Relaxed structures from a DFT study of the aqueous oxidation of the Ge-Si bond of GeH-Si at a corner of a ten-atom cage cut from silicon and capped with H, as on a (111) face, with Si elsewhere (a cluster model of SiGe) by H2O2; 3 further explicit waters

They can include metastable forms and fragments. Learned potentials proposed many of the starting structures.

The reactants' complex (1 Ge, 24 H, 5 O and 9 Si atoms, singlet), relaxed in B3LYP-D4 in a continuum of water:
39
pbc="F F F"
Si 3.077 0.592 -2.931
Si 1.256 1.746 -2.001
Si 1.575 1.984 0.313
Si 1.817 -0.117 1.331
Si 3.635 -1.246 0.365
Si 3.29 -1.527 -1.941
Si 1.335 -2.773 -2.313
Ge -0.533 -1.616 -1.354
Si -0.703 0.523 -2.414
Si -0.124 -1.388 0.994
O -4.004 -1.028 2.793
O -4.323 0.214 3.455
O -2.639 2.148 0.863
O -3.987 -0.142 0.248
O -1.876 1.487 3.457
H 4.33 1.369 -2.715
H 2.879 0.448 -4.401
H 1.152 3.096 -2.628
H 2.792 2.807 0.565
H 0.411 2.702 0.906
H 2.059 0.063 2.793
H 3.802 -2.574 1.018
H 4.889 -0.471 0.585
H 4.462 -2.237 -2.534
H 1.124 -2.959 -3.775
H 1.467 -4.122 -1.695
H -1.833 -2.424 -1.584
H -1.891 1.264 -1.911
H -0.874 0.33 -3.881
H 0.057 -2.742 1.588
H -1.279 -0.744 1.669
H -4.016 -0.767 1.828
H -3.453 0.683 0.376
H -3.44 0.656 3.529
H -1.871 2.383 0.321
H -2.277 1.971 1.76
H -3.447 -0.711 -0.321
H -1.092 0.922 3.537
H -1.747 2.198 4.105

The products' complex (1 Ge, 24 H, 5 O and 9 Si atoms, singlet), relaxed in B3LYP-D4 in a continuum of water:
39
pbc="F F F"
Si -1.186 2.16 -2.913
Si -1.997 0.759 -1.21
Si -1.874 1.803 0.893
Si 0.201 2.812 1.345
Si 0.888 4.152 -0.451
Si 0.994 2.881 -2.42
Si 2.457 1.054 -2.202
Ge 1.55 -0.722 -0.85
Si -0.75 -1.223 -1.295
Si 1.836 1.174 1.778
O 0.675 -4.559 0.704
O 1.549 -0.207 0.925
O -2.045 -4.573 1.168
O 0.87 -2.414 2.466
O -1.843 -2.296 2.704
H -2.06 3.358 -3.05
H -1.211 1.423 -4.207
H -3.428 0.433 -1.482
H -2.185 0.803 1.954
H -2.934 2.85 0.942
H 0.059 3.667 2.561
H -0.069 5.273 -0.665
H 2.223 4.739 -0.145
H 1.499 3.737 -3.533
H 3.77 1.479 -1.649
H 2.683 0.445 -3.541
H 2.471 -1.962 -0.839
H -1.238 -2.229 -0.32
H -0.832 -1.803 -2.665
H 3.187 1.71 1.451
H 1.814 0.803 3.217
H 0.853 -4.248 -0.197
H -2.577 -4.404 0.376
H -2.149 -1.481 2.277
H -2.079 -3.729 1.686
H 0.897 -3.167 1.83
H 1.143 -1.632 1.937
H -0.31 -4.612 0.769
H -0.851 -2.258 2.648

An intermediate (1 Ge, 24 H, 5 O and 9 Si atoms, singlet), relaxed in B3LYP-D4 in a continuum of water:
39
pbc="F F F"
Si 3.077 -1.594 -2.686
Si 1.921 0.41 -3.086
Si -0.315 0.106 -2.449
Si -0.553 -0.536 -0.201
Si 0.778 -2.422 0.235
Si 3.017 -2.135 -0.402
Si 3.867 -0.352 0.858
Ge 2.375 1.507 0.545
Si 2.803 2.114 -1.742
Si -0.081 1.251 1.272
O -1.9 1.094 1.846
O -2.217 2.068 2.882
O -3.917 1.48 0.13
O -5.033 -0.605 0.926
O -3.263 -1.069 2.631
H 2.475 -2.699 -3.487
H 4.494 -1.455 -3.13
H 1.983 0.73 -4.544
H -1.086 1.362 -2.686
H -0.941 -0.948 -3.301
H -1.964 -1.012 -0.08
H 0.191 -3.581 -0.5
H 0.707 -2.753 1.688
H 3.762 -3.411 -0.178
H 3.91 -0.781 2.289
H 5.284 -0.092 0.459
H 3.061 2.663 1.36
H 2.111 3.388 -2.103
H 4.245 2.315 -2.078
H 0.377 1.015 2.671
H -0.319 2.665 0.87
H -1.876 1.639 3.689
H -5.88 -0.397 1.358
H -3.106 1.411 0.712
H -3.594 1.414 -0.783
H -4.336 -0.882 1.673
H -4.635 0.291 0.521
H -2.651 -0.319 2.379
H -2.772 -1.884 2.444
